Relaxed structures from a DFT study of these cases:
- an O vacancy with added NH near the interface of amorphous Al2O3 on amorphous InGaZnO4
- an O vacancy near the interface of amorphous Al2O3 on amorphous InGaZnO4

They can include metastable forms and reference structures, such as a clean host or a free molecule. Learned potentials proposed many of the starting structures, and made any amorphous part.

A periodic cell (Al52Ga20HIn20NO157Zn20, charge +3, net moment 1 μB), relaxed in r2SCAN:
271
Lattice="11 0 0 0 11 0 0 0 25.6374" pbc="T T T"
Ga 8.316 3.699 0.078
O 7.598 9.427 0.167
O 0.276 9.869 0.245
In 2.623 3.977 0.522
Zn 3.497 0.538 0.717
O 5.775 7.149 0.693
Zn 6.84 0.052 0.832
In 9.425 9.043 1.031
Ga 5.723 5.264 1.107
In 3.63 7.516 1.097
O 1.426 7.699 1.141
O 5.787 3.185 1.171
O 9.021 5.194 1.152
In 0.027 6.116 1.19
O 3.875 5.392 1.348
Zn 0.123 2.865 1.589
O 9.162 3.001 1.602
O 3.342 9.795 1.61
O 0.255 0.951 1.681
O 2.986 2.192 1.66
Zn 1.468 9.609 1.847
O 0.98 4.46 2.182
O 5.738 0.266 2.415
O 8.728 10.58 2.405
O 9.65 7.486 2.502
Ga 5.82 2.111 2.593
O 6.423 5.516 2.88
Zn 8.442 5.827 3.028
Ga 10.308 0.251 3.081
O 4.311 7.69 3.107
Ga 2.848 2.028 3.477
O 0.366 9.706 3.469
In 4.238 9.87 3.538
Zn 8.91 2.891 3.562
O 7.257 2.035 3.715
O 1.05 6.693 3.686
O 4.614 2.673 3.905
Zn 4.996 4.7 3.992
Ga 1.348 4.861 3.995
Ga 10.727 7.948 3.96
In 7.35 10.905 4.14
O 2.87 0.359 4.184
O 9.408 4.569 4.272
Zn 2.872 7.104 4.271
In 6.035 7.324 4.312
O 10.112 1.462 4.447
O 1.611 3.005 4.369
O 6.001 9.385 4.513
O 3.215 5.178 4.59
O 7.945 6.888 4.974
Zn 1.553 10.17 5.037
O 2.923 8.824 5.12
O 8.78 10.068 5.434
O 6.2 4.226 5.532
Ga 5.67 2.45 5.553
Zn 0.158 2.968 5.691
O 10.658 8.138 5.753
O 6.57 0.93 5.905
O 0.872 4.934 5.928
In 8.317 4.987 5.976
O 5.04 6.816 6.126
In 9.758 0.569 6.442
In 2.797 4.123 6.459
O 4.117 2.39 6.622
In 8.675 8.254 6.578
Zn 0.291 6.562 6.749
O 0.802 10.773 6.727
In 3.863 8.301 6.928
O 9.725 2.657 7.003
Zn 2.723 0.941 7.089
O 1.512 2.558 7.202
O 4.132 10.409 7.289
Zn 5.695 5.417 7.359
O 9.407 6.32 7.363
O 1.727 7.711 7.6
In 6.337 10.84 7.628
O 7.023 8.837 7.732
O 7.449 4.458 7.804
Ga 0.78 9.316 7.898
O 8.428 0.44 8.091
O 4.035 4.555 8.117
In 8.091 2.577 8.493
O 6.081 1.888 8.613
Ga 4.409 2.7 8.575
O 10.094 9.053 8.645
In 0.243 3.056 8.799
Zn 8.577 5.569 9.014
O 4.187 8.325 9.039
O 3.329 1.162 9.104
O 5.959 6.144 9.249
Ga 3.865 10.216 9.202
O 1.937 9.775 9.334
O 10.954 1.16 9.6
O 9.456 3.85 9.646
Zn 2.196 7.63 9.562
In 6.321 8.185 9.597
O 5.7 10.394 9.784
In 9.368 10.911 9.909
O 1.701 3.881 10.023
Zn 1.664 0.535 10.101
Ga 4.607 5.286 10.148
O 8.309 7.134 10.196
Ga 9.99 7.95 10.248
O 0.451 6.891 10.346
O 4.554 3.415 10.386
Zn 6.139 1.265 10.513
O 8.085 1.513 10.532
O 3.141 6.389 10.697
Ga 2.929 3.011 11.201
O 9.882 9.472 11.323
In 1.206 5.304 11.536
O 2.269 1.383 11.7
In 9.137 2.882 11.666
Zn 7.335 6.196 11.747
O 3.397 9.367 11.728
O 5.356 5.885 11.9
Ga 4.225 7.489 11.85
O 5.874 8.479 11.912
O 5.245 1.219 12.187
O 0.025 3.35 12.292
O 8.107 4.566 12.318
Zn 5.033 10.329 12.273
O 2.77 4.208 12.581
O 10.145 0.821 12.739
Ga 0.881 1.518 12.859
Ga 10.54 9.915 13.034
O 8.056 7.604 13.073
Ga 2.377 9.081 13.24
O 0.635 8.325 13.306
Zn 4.33 4.928 13.374
O 0.379 5.58 13.463
O 3.363 7.364 13.45
Ga 5.938 2.034 13.634
O 7.823 2.182 13.641
H 8.718 7.268 13.686
Ga 6.556 8.422 13.739
O 1.314 10.713 13.726
O 5.854 3.843 13.957
Al 7.685 4.127 13.978
Al 0.058 3.947 14.075
O 6.199 10.18 14.054
O 0.89 2.398 14.412
Al 0.571 6.974 14.456
O 9.445 9.986 14.519
In 9.266 1.113 14.83
N 9.329 3.743 14.834
O 7.426 5.63 15.008
O 3.05 9.272 15.037
O 5.313 1.474 15.319
O 4.083 5.694 15.347
Al 3.596 7.513 15.283
O 5.686 7.62 15.252
O 10.09 7.212 15.39
Al 1.814 10.448 15.49
O 1.9 6.751 15.564
Al 6.141 10.937 15.647
O 3.033 3.4 15.848
Al 5.788 5.716 15.814
Al 9.785 8.952 15.888
O 0.63 4.274 15.959
Al 2.376 5.055 16.035
Al 1.402 2.503 16.11
Al 8.585 6.489 16.074
O 7.775 0.358 16.223
O 2.195 0.932 16.275
O 8.179 8.263 16.338
O 0.406 9.637 16.297
Al 4.587 2.77 16.368
O 10.518 1.871 16.59
Al 9.79 3.568 16.701
O 5.74 4.111 16.75
O 5.51 9.764 16.807
Al 6.511 8.246 16.925
O 8.944 5.163 17.192
O 3.875 7.671 17.248
O 8.081 2.825 17.356
O 6.67 6.399 17.355
Al 7.266 4.345 17.614
Al 7.876 1.153 17.804
O 2.297 5.254 17.827
Al 4.164 9.304 17.846
O 2.686 10.116 17.763
O 4.291 1.89 17.857
O 1.55 2.559 18.049
Al 0.923 9.555 18.016
Al 2.623 0.998 18.108
Al 2.68 6.884 18.304
O 1.226 7.843 18.413
O 10.399 3.622 18.51
Al 10.877 1.776 18.6
O 10.136 9.101 18.561
O 6.474 0.523 18.681
O 6.765 8.496 18.714
O 0.832 0.173 18.811
O 9.295 0.844 18.805
Al 1.178 4.238 18.787
Al 7.199 6.779 19.144
O 7.435 4.759 19.333
Al 10.641 7.473 19.284
Al 5.091 1.524 19.416
Al 9.386 4.96 19.381
O 8.958 6.775 19.352
O 0.15 5.71 19.645
O 4.569 9.354 19.639
Al 9.468 10.314 19.657
Al 6.392 9.96 19.797
O 3.356 0.914 19.86
O 3.476 6.733 19.868
O 0.472 1.906 20.415
O 5.914 2.832 20.426
O 2.05 4.101 20.358
O 5.95 6.405 20.364
O 7.996 10.163 20.546
Al 0.997 0.188 20.689
Al 4.829 7.769 20.726
Al 6.091 4.647 20.793
O 5.569 0.366 20.915
O 0.136 8.006 20.93
O 2.156 9.811 20.891
Al 3.809 10.541 20.945
O 9.597 4.348 21.026
Al 2.94 5.498 21.014
O 10.486 10.314 21.068
Al 1.407 2.879 21.493
O 6.174 8.781 21.473
Al 0.026 5.473 21.632
O 4.35 4.62 21.688
Al 6.479 1.703 21.76
Al 1.737 8.264 21.822
O 1.64 6.377 21.865
O 3.61 8.104 22.035
Al 7.603 9.527 22.144
O 8.16 2.128 22.308
O 7.115 4.737 22.309
Al 8.683 3.874 22.408
O 0.987 0.502 22.521
O 2.776 2.363 22.515
O 0.595 3.966 22.593
O 9.943 6.152 22.797
O 3.886 10.859 22.792
Al 4.146 3.373 22.948
Al 10.633 10.208 22.871
O 9.091 9.057 22.968
O 5.589 2.346 23.152
O 7.037 10.976 23.157
Al 2.475 0.787 23.331
O 0.834 8.898 23.313
Al 6.62 5.706 23.716
O 5.07 6.386 23.679
Al 9.359 7.444 23.705
Al 4.17 7.833 23.664
Al 8.355 1.14 23.81
Al 5.333 10.744 23.812
O 9.315 3.813 24.11
O 9.922 0.386 24.16
O 7.653 7.097 24.167
Al 0.111 3.925 24.27
O 5.372 9.044 24.276
O 4.066 3.453 24.708
O 2.845 7.977 24.773
O 2.113 0.503 24.986
Al 1.069 8.359 25.032
Al 5.687 2.579 25.062
O 6.711 4.575 25.113
O 7.531 1.922 25.185
O 1.026 5.091 25.213
O 10.296 7.592 25.224
Al 6.602 8.132 25.18
O 5.202 0.749 25.28
O 0.448 2.513 25.257
Al 0.374 0.702 25.468

A periodic cell (Al52Ga20HIn20NO157Zn20, charge +4), relaxed in r2SCAN:
271
Lattice="11 0 0 0 11 0 0 0 25.6374" pbc="T T T"
Ga 8.267 3.745 0.25
O 7.553 9.468 0.235
O 0.261 9.908 0.238
In 2.571 3.953 0.495
O 5.67 7.171 0.632
Zn 6.919 0.227 0.712
Zn 3.526 0.541 0.688
In 9.397 9.097 1.043
Ga 5.675 5.289 1.064
O 8.958 5.309 1.07
In 3.559 7.514 1.093
O 1.384 7.721 1.147
O 5.835 3.239 1.162
In 10.95 6.144 1.155
O 3.827 5.38 1.356
O 9.104 2.771 1.616
Zn 0.027 2.895 1.638
O 3.315 9.837 1.64
O 0.374 0.972 1.731
O 3.071 2.201 1.662
Zn 1.44 9.646 1.839
O 0.914 4.499 2.188
O 5.798 0.307 2.386
O 8.748 10.644 2.429
O 9.629 7.543 2.521
Ga 5.757 2.143 2.564
O 6.388 5.586 2.848
Zn 8.421 5.845 2.913
Ga 10.328 0.314 3.073
O 4.287 7.722 3.101
Ga 2.835 2.044 3.459
Zn 8.843 2.904 3.517
O 0.361 9.748 3.489
In 4.235 9.919 3.525
O 1.03 6.742 3.747
O 7.131 2.152 3.809
O 4.581 2.738 3.893
Zn 4.949 4.748 3.917
Ga 1.317 4.9 3.979
Ga 10.698 8 3.967
In 7.334 10.954 4.106
O 9.355 4.598 4.209
O 2.909 0.423 4.289
Zn 2.852 7.153 4.266
In 6.024 7.371 4.282
O 1.618 3.044 4.351
O 10.082 1.504 4.46
O 5.98 9.437 4.522
O 3.191 5.231 4.58
O 7.926 6.963 4.966
Zn 1.542 10.201 5.028
O 2.921 8.864 5.124
O 8.741 10.086 5.426
Ga 5.756 2.494 5.46
O 6.162 4.322 5.51
Zn 0.154 2.951 5.643
O 10.651 8.186 5.776
O 0.849 4.927 5.933
In 8.287 5.064 5.897
O 6.659 0.992 5.95
O 5.049 6.863 6.122
In 9.736 0.563 6.426
In 2.812 4.12 6.398
O 4.191 2.426 6.586
In 8.649 8.29 6.56
Zn 0.288 6.579 6.707
O 0.779 10.793 6.724
In 3.861 8.328 6.919
Zn 2.801 0.957 6.964
O 9.778 2.631 7.025
O 1.558 2.543 7.151
Zn 5.678 5.417 7.296
O 9.386 6.355 7.325
O 4.17 10.435 7.282
O 1.73 7.724 7.593
In 6.346 10.877 7.629
O 7.451 4.468 7.735
O 7.026 8.888 7.761
Ga 0.771 9.322 7.862
O 8.445 0.459 8.136
O 4.028 4.568 8.111
In 8.099 2.592 8.429
Ga 4.406 2.703 8.531
O 6.095 1.913 8.624
In 0.272 3.066 8.711
O 10.101 9.087 8.657
Zn 8.535 5.612 8.94
O 4.184 8.36 9.039
O 3.308 1.191 9.069
O 5.964 6.142 9.204
Ga 3.85 10.262 9.181
O 1.93 9.81 9.31
O 9.471 3.914 9.544
Zn 2.2 7.666 9.553
In 6.304 8.197 9.58
O 10.905 1.288 9.764
O 5.651 10.442 9.867
In 9.373 10.934 9.948
O 1.661 3.892 10.029
Zn 1.636 0.573 10.055
Ga 4.597 5.263 10.083
O 8.314 7.142 10.166
Ga 9.999 7.96 10.22
O 4.531 3.392 10.369
O 0.468 6.917 10.351
Zn 6.14 1.359 10.511
O 8.089 1.56 10.604
O 3.148 6.381 10.665
Ga 2.887 2.999 11.171
O 9.888 9.456 11.333
In 9.269 3 11.473
In 1.26 5.351 11.533
O 2.27 1.357 11.699
Zn 7.339 6.224 11.683
O 3.395 9.308 11.74
O 5.375 5.857 11.848
Ga 4.232 7.477 11.817
O 5.903 8.435 11.879
Zn 5.079 10.275 12.125
O 5.223 1.188 12.183
O 0.054 3.296 12.323
O 8.128 4.561 12.25
O 2.802 4.191 12.575
O 10.162 0.703 12.874
Ga 0.907 1.397 12.906
O 8.044 7.565 13.076
Ga 10.571 9.799 13.052
O 0.679 8.247 13.32
Ga 2.41 9.041 13.276
Zn 4.314 5.045 13.356
O 3.427 7.286 13.445
O 0.392 5.538 13.456
Ga 5.451 2.074 13.668
H 8.707 7.26 13.705
Ga 6.554 8.412 13.738
O 5.908 3.78 13.825
O 1.365 10.645 13.799
Al 7.645 4.269 13.893
O 6.194 10.179 14.012
Al 0.134 3.903 14.067
O 8.482 2.572 14.205
O 0.965 2.374 14.402
Al 0.577 6.909 14.488
O 9.479 9.76 14.544
N 9.279 3.648 14.768
In 9.466 0.805 14.992
O 7.394 5.628 15
O 3.11 9.206 15.043
O 4.134 5.642 15.322
Al 3.644 7.469 15.296
O 5.703 7.611 15.256
O 5.269 1.462 15.37
O 1.94 6.697 15.549
O 10.111 7.092 15.46
Al 1.911 10.369 15.612
Al 6.133 10.895 15.624
O 3.054 3.364 15.825
O 0.607 4.224 15.946
Al 5.798 5.724 15.892
Al 2.421 5.021 16.036
Al 9.849 8.82 15.98
Al 1.419 2.459 16.119
Al 8.552 6.438 16.147
O 7.772 0.258 16.204
O 2.244 0.921 16.284
O 0.438 9.584 16.345
O 8.211 8.217 16.382
O 10.548 1.794 16.53
Al 4.558 2.759 16.488
Al 9.769 3.452 16.724
O 5.748 4.083 16.758
O 5.497 9.735 16.784
Al 6.536 8.25 16.945
O 8.891 5.029 17.154
O 8.056 2.697 17.278
O 6.709 6.393 17.345
O 3.914 7.607 17.257
Al 7.268 4.201 17.655
O 2.701 10.085 17.674
Al 7.855 1.044 17.809
O 2.459 5.181 17.802
Al 4.172 9.252 17.855
O 4.269 1.889 17.952
O 1.532 2.544 18.038
Al 0.962 9.524 18.086
Al 2.609 0.968 18.156
Al 2.728 6.82 18.349
O 10.304 3.452 18.509
O 1.353 7.871 18.526
O 10.199 9.037 18.6
O 6.437 0.464 18.662
O 9.309 0.729 18.749
Al 10.868 1.723 18.673
Al 1.163 4.247 18.682
O 6.745 8.476 18.718
O 0.874 0.166 18.815
O 0.105 5.674 18.923
Al 7.195 6.757 19.153
O 7.464 4.688 19.333
Al 9.441 4.973 19.258
O 8.943 6.768 19.285
Al 10.696 7.381 19.27
Al 5.082 1.455 19.505
O 4.535 9.283 19.634
Al 9.458 10.233 19.683
Al 6.358 9.921 19.828
O 3.312 0.816 19.893
O 3.454 6.681 19.946
O 5.937 6.344 20.331
O 0.446 1.88 20.443
O 1.895 4.188 20.351
O 5.96 2.76 20.456
O 7.972 10.14 20.536
Al 0.971 0.157 20.726
Al 6.129 4.58 20.801
Al 4.835 7.716 20.758
O 2.041 9.703 20.838
O 5.543 0.303 20.904
O 9.748 4.66 20.976
O 0.096 7.415 21.007
Al 3.737 10.404 20.974
Al 2.947 5.431 21.074
O 10.44 10.332 21.093
Al 1.3 2.948 21.497
O 6.192 8.732 21.465
O 4.375 4.546 21.657
Al 6.578 1.618 21.828
Al 1.653 8.156 21.796
Al 0.038 5.719 21.858
O 3.599 8.222 22.008
O 1.807 6.263 22.144
Al 7.573 9.581 22.167
O 8.238 2.308 22.25
O 7.164 4.831 22.3
Al 8.825 4.138 22.407
O 0.996 0.444 22.533
O 2.695 2.417 22.505
O 0.463 3.966 22.642
O 3.85 10.887 22.778
Al 4.134 3.336 22.933
Al 10.592 10.222 22.885
O 6.986 0.083 23.03
O 9.053 9.052 23.004
O 5.593 2.353 23.141
O 9.774 5.913 23.115
Al 2.462 0.822 23.321
O 0.752 8.832 23.279
O 5.005 6.432 23.591
Al 4.135 7.915 23.646
Al 6.564 5.754 23.699
Al 9.269 7.44 23.78
Al 5.338 10.825 23.762
Al 8.67 1.668 23.867
O 9.987 0.509 24.186
O 9.302 3.513 24.188
O 7.565 7.152 24.196
O 5.358 9.114 24.25
Al 0.089 3.925 24.333
O 4.053 3.468 24.695
O 2.82 8.048 24.778
O 2.132 0.518 24.98
Al 5.695 2.623 25.029
Al 1.037 8.39 25.022
O 6.682 4.606 25.082
O 7.501 1.947 25.204
O 0.99 5.144 25.211
O 10.258 7.65 25.244
Al 6.55 8.214 25.202
O 5.189 0.796 25.259
O 0.575 2.57 25.344
Al 0.424 0.74 25.498

A periodic cell (Al52Ga20HIn20NO157Zn20, charge +4), relaxed in r2SCAN:
271
Lattice="11 0 0 0 11 0 0 0 25.6374" pbc="T T T"
O 0.256 9.911 0.229
Ga 8.256 3.737 0.253
O 7.565 9.475 0.258
In 2.573 3.975 0.501
O 5.677 7.181 0.634
Zn 6.868 0.222 0.666
Zn 3.515 0.557 0.676
Ga 5.685 5.297 1.086
O 8.966 5.296 1.063
In 10.954 6.141 1.12
In 3.561 7.529 1.081
O 1.385 7.723 1.121
In 9.409 9.1 1.089
O 5.859 3.239 1.176
O 3.835 5.404 1.344
O 3.072 2.218 1.638
O 9.103 2.78 1.632
Zn 0.034 2.89 1.638
O 3.365 9.814 1.596
O 0.371 0.967 1.731
Zn 1.484 9.66 1.802
O 0.925 4.505 2.173
O 5.837 0.315 2.354
O 9.697 7.502 2.525
Ga 5.863 2.134 2.583
O 8.843 10.573 2.56
O 6.444 5.585 2.858
Zn 8.479 5.805 2.93
Ga 10.424 0.298 3.149
O 4.397 7.727 3.086
Ga 2.921 2.052 3.443
O 0.464 9.722 3.481
In 4.376 9.937 3.454
Zn 8.929 2.857 3.561
O 1.184 6.754 3.718
O 7.211 2.109 3.847
O 4.667 2.731 3.896
Ga 10.809 7.966 3.937
Zn 5.068 4.729 3.978
Ga 1.402 4.903 3.954
O 3.005 0.4 4.195
O 9.412 4.578 4.215
In 7.497 10.956 4.245
O 1.694 3.051 4.321
Zn 2.996 7.144 4.282
In 6.137 7.378 4.306
O 10.158 1.49 4.523
O 6.112 9.44 4.478
O 3.285 5.222 4.557
O 8.015 6.952 5.033
Zn 1.68 10.176 4.982
O 3.075 8.858 5.096
Ga 5.805 2.459 5.5
Zn 0.199 2.93 5.6
O 6.258 4.282 5.559
O 10.736 8.145 5.733
O 8.88 10.172 5.653
O 0.924 4.943 5.896
In 8.402 5.044 5.943
O 6.698 0.967 6.01
O 5.111 6.838 6.112
In 2.88 4.124 6.383
O 4.227 2.416 6.584
In 8.785 8.301 6.643
Zn 0.407 6.596 6.71
O 0.991 10.774 6.688
In 9.926 0.57 6.751
In 3.999 8.357 6.925
Zn 2.838 0.951 6.989
O 9.773 2.706 7.02
O 1.6 2.571 7.098
Zn 5.744 5.428 7.335
O 4.252 10.446 7.306
O 9.519 6.326 7.359
O 1.869 7.729 7.579
In 6.469 10.882 7.726
O 7.523 4.521 7.789
O 7.071 8.852 7.767
Ga 0.929 9.339 7.872
O 4.084 4.565 8.11
O 8.486 0.481 8.354
In 8.131 2.642 8.523
Ga 4.448 2.72 8.541
O 10.217 9.012 8.487
In 0.32 3.107 8.647
O 6.123 1.941 8.659
Zn 8.611 5.647 8.981
O 0.024 1.067 9.123
O 3.364 1.214 9.065
O 4.265 8.377 9.054
O 6.026 6.159 9.247
Ga 3.934 10.29 9.204
O 2.028 9.819 9.355
O 9.615 3.988 9.579
Zn 2.341 7.718 9.56
In 6.361 8.23 9.62
O 5.726 10.451 9.881
Zn 1.665 0.65 9.984
O 1.645 3.833 10.078
Ga 10.06 8.049 10.076
Ga 4.715 5.269 10.172
O 8.393 7.186 10.17
In 9.473 0.277 10.29
O 4.563 3.399 10.414
O 0.574 7.069 10.406
Zn 6.167 1.407 10.572
O 8.077 1.9 10.628
O 3.247 6.394 10.667
Ga 2.918 3.016 11.213
O 9.808 9.45 11.319
In 1.387 5.443 11.463
In 9.43 3.234 11.562
O 2.319 1.356 11.676
Zn 7.422 6.441 11.796
O 5.435 5.852 11.941
Ga 4.288 7.466 11.94
O 3.447 9.302 11.856
O 10.353 1.295 11.966
O 5.981 8.395 12.006
O 5.574 1.099 12.343
O 8.201 4.75 12.333
Zn 5.122 10.25 12.335
O 0 4.257 12.537
O 2.79 4.239 12.585
Ga 0.953 1.135 12.86
Ga 9.79 8.845 13.074
O 8.33 7.671 13.223
Ga 2.222 8.938 13.242
Zn 4.434 4.791 13.339
O 3.215 7.238 13.394
O 0.442 7.972 13.443
H 9.654 5.882 13.551
Ga 6.269 1.865 13.806
O 5.998 3.66 13.813
O 1.319 10.574 13.763
Al 7.59 4.387 13.915
Ga 6.751 8.367 13.902
O 8.34 2.056 14.104
Al 10.755 3.861 14.233
O 6.391 10.141 14.151
O 0.45 2.129 14.335
O 10.042 5.731 14.434
O 9.47 9.792 14.603
N 8.916 3.364 14.754
Al 0.354 6.98 14.918
O 7.316 5.745 14.967
O 2.938 9.122 15.033
In 9.698 0.749 15.069
O 4.092 5.596 15.23
Al 3.569 7.426 15.221
O 5.575 7.586 15.226
O 5.557 1.396 15.464
O 1.898 6.585 15.505
Al 1.84 10.389 15.539
O 3.052 3.258 15.713
O 0.697 4.179 15.735
Al 6.318 10.809 15.781
Al 2.467 4.93 15.934
Al 5.729 5.736 15.862
Al 8.726 6.446 15.908
Al 1.343 2.46 16.041
O 2.174 0.941 16.208
O 10.265 7.392 16.203
O 8.015 8.16 16.188
O 7.995 0.053 16.432
Al 4.593 2.67 16.369
Al 9.629 9.061 16.373
O 0.32 9.869 16.357
O 10.466 1.853 16.653
O 5.677 4.072 16.662
Al 9.416 3.33 16.791
O 5.468 9.676 16.804
Al 6.422 8.136 16.95
O 8.763 5.022 17.032
O 3.809 7.614 17.21
O 7.836 2.699 17.416
O 6.478 6.325 17.424
Al 7.118 4.318 17.644
O 2.401 5.168 17.714
O 2.672 10.147 17.657
Al 4.103 9.249 17.823
Al 7.824 1.037 17.917
O 4.235 1.892 17.889
O 1.485 2.574 17.993
Al 0.939 9.617 18.025
Al 2.583 1.019 18.106
Al 2.619 6.823 18.275
O 1.257 7.941 18.437
O 10.027 9.121 18.417
O 10.205 3.493 18.485
O 6.365 0.436 18.648
Al 1.132 4.263 18.64
Al 10.83 1.776 18.676
O 6.724 8.455 18.708
O 0.822 0.2 18.82
O 9.268 0.823 18.875
O 0.08 5.691 18.892
Al 10.621 7.404 19.147
Al 9.395 4.997 19.244
Al 7.138 6.741 19.155
O 8.899 6.782 19.225
O 7.416 4.737 19.336
Al 5.037 1.48 19.465
O 4.488 9.293 19.606
Al 9.416 10.267 19.677
Al 6.311 9.905 19.803
O 3.27 0.867 19.86
O 3.369 6.703 19.875
O 1.871 4.198 20.308
O 0.422 1.909 20.44
O 5.914 2.783 20.434
O 5.873 6.361 20.352
O 7.929 10.136 20.517
Al 0.946 0.178 20.708
Al 4.767 7.735 20.715
Al 6.08 4.601 20.808
O 2.038 9.73 20.823
O 5.493 0.327 20.881
O 0.053 7.461 20.903
Al 3.718 10.464 20.934
O 9.703 4.687 20.955
Al 2.899 5.459 21.03
O 10.434 10.294 21.057
O 6.128 8.756 21.445
Al 1.281 2.98 21.479
O 4.317 4.579 21.657
Al 1.613 8.173 21.749
Al 6.536 1.637 21.811
Al 10.977 5.759 21.806
O 3.553 8.165 21.996
O 1.733 6.284 22.079
Al 7.523 9.589 22.149
O 8.205 2.321 22.234
O 7.129 4.844 22.3
Al 8.795 4.152 22.392
O 0.959 0.445 22.517
O 2.662 2.431 22.504
O 0.426 3.989 22.614
O 3.814 10.888 22.757
Al 4.098 3.359 22.934
Al 10.559 10.222 22.865
O 6.942 0.095 23.002
O 9.011 9.071 22.983
O 5.566 2.384 23.126
O 9.743 5.955 23.082
O 0.711 8.822 23.249
Al 2.426 0.827 23.305
O 4.983 6.43 23.638
Al 4.119 7.92 23.632
Al 6.552 5.762 23.711
Al 5.302 10.83 23.738
Al 8.658 1.686 23.849
Al 9.248 7.469 23.774
O 9.96 0.51 24.168
O 9.283 3.53 24.168
O 7.548 7.168 24.194
O 5.352 9.121 24.238
Al 0.079 3.921 24.311
O 4.041 3.485 24.697
O 2.806 8.07 24.758
O 2.112 0.526 24.968
Al 5.682 2.642 25.025
Al 1.022 8.398 25
O 6.675 4.612 25.088
O 5.168 0.811 25.228
O 7.49 1.954 25.19
O 0.99 5.137 25.185
O 10.239 7.664 25.24
Al 6.55 8.235 25.206
O 0.534 2.566 25.332
Al 0.403 0.741 25.494
